Ba2MgS2BrCl (I4mm)

Ba2MgS2BrCl was derived from Ba2MgS2Br2 (I4/mmm; itself a constructed crystal) by replacing 50% of the Br by Cl in an ordered pattern.

The geometry is from r2SCAN (our DFT code, 500 eV cutoff) under symmetry constraints. Values from the hybrid HSE06 (VASP) and PBEsol (our DFT code) follow a separate relaxation.

Computing times, on virtual CPUs of a shared AMD EPYC server
Method | k-points | One run
r2SCAN (our DFT code) | 6×6×6 | 47 s on 1 CPU
PBEsol (our DFT code) | 6×6×6 | 30 s on 1 CPU
MS1 (VASP) | 6×6×6 | not given
r2SCAN+D3(BJ) (VASP) | 6×6×6 | not given
r2SCAN0 (VASP) | 3×3×3 | not given
HSE06 (VASP) | 3×3×3 | not given
One run is the wall time to compute the 7-atom cell from scratch, at fixed geometry with those k-points, plus any analysis of its bands, orbitals and charges, which differs between methods. Semilocal runs correct the energies, forces and stresses of r2SCAN0 (VASP) and HSE06 (VASP) for a coarse k-mesh, and a single run's time leaves them out.

The formation energy's elemental references include the Br2 molecule and the S8 molecule. The HSE06 k-mesh is coarse, which can put its gap about 0.05 eV off.

Method | Band gap (eV) | Formation energy (eV/atom) | Volume per atom (Å³) | Mean static permittivity
r2SCAN | 3.00 | −2.347 | 28.71 | 14.1
HSE06 | 3.52 | −2.190 | 28.61 | n/a
PBEsol | 2.51 | −2.093 | 27.64 | n/a

In r2SCAN the gap is indirect; the valence edge is mainly S p; the conduction edge is mainly Ba d and Mg s. r2SCAN0 typically makes a semiconductor's gap 0.7 eV too wide. The hybrid r2SCAN0 in the program VASP disagrees on the band gap, giving 4.49 eV. r2SCAN+D4 in our DFT code has no result, as its dispersion term jumps near this geometry.

At 0 K, r2SCAN finds no imaginary vibration at the zone centre, though the machine-learned potential SevenNet-0 finds it unstable, with imaginary vibration in a supercell of 28 atoms (down to 30i cm⁻¹).

The crystal is tetragonal (I4mm). Its primitive cell in extended XYZ format, in Å:
7
Lattice="0 -4.9573 0 0 0 -4.9573 8.1793 -2.4786 2.4786" pbc="T T T"
Mg 8.012 -2.479 -2.479
S 0.002 -2.479 0
S 0.002 -4.957 -2.479
Cl 5.303 -2.479 -2.479
Br 2.973 -4.957 0
Ba 2.018 -2.479 -2.479
Ba 6.228 -4.957 0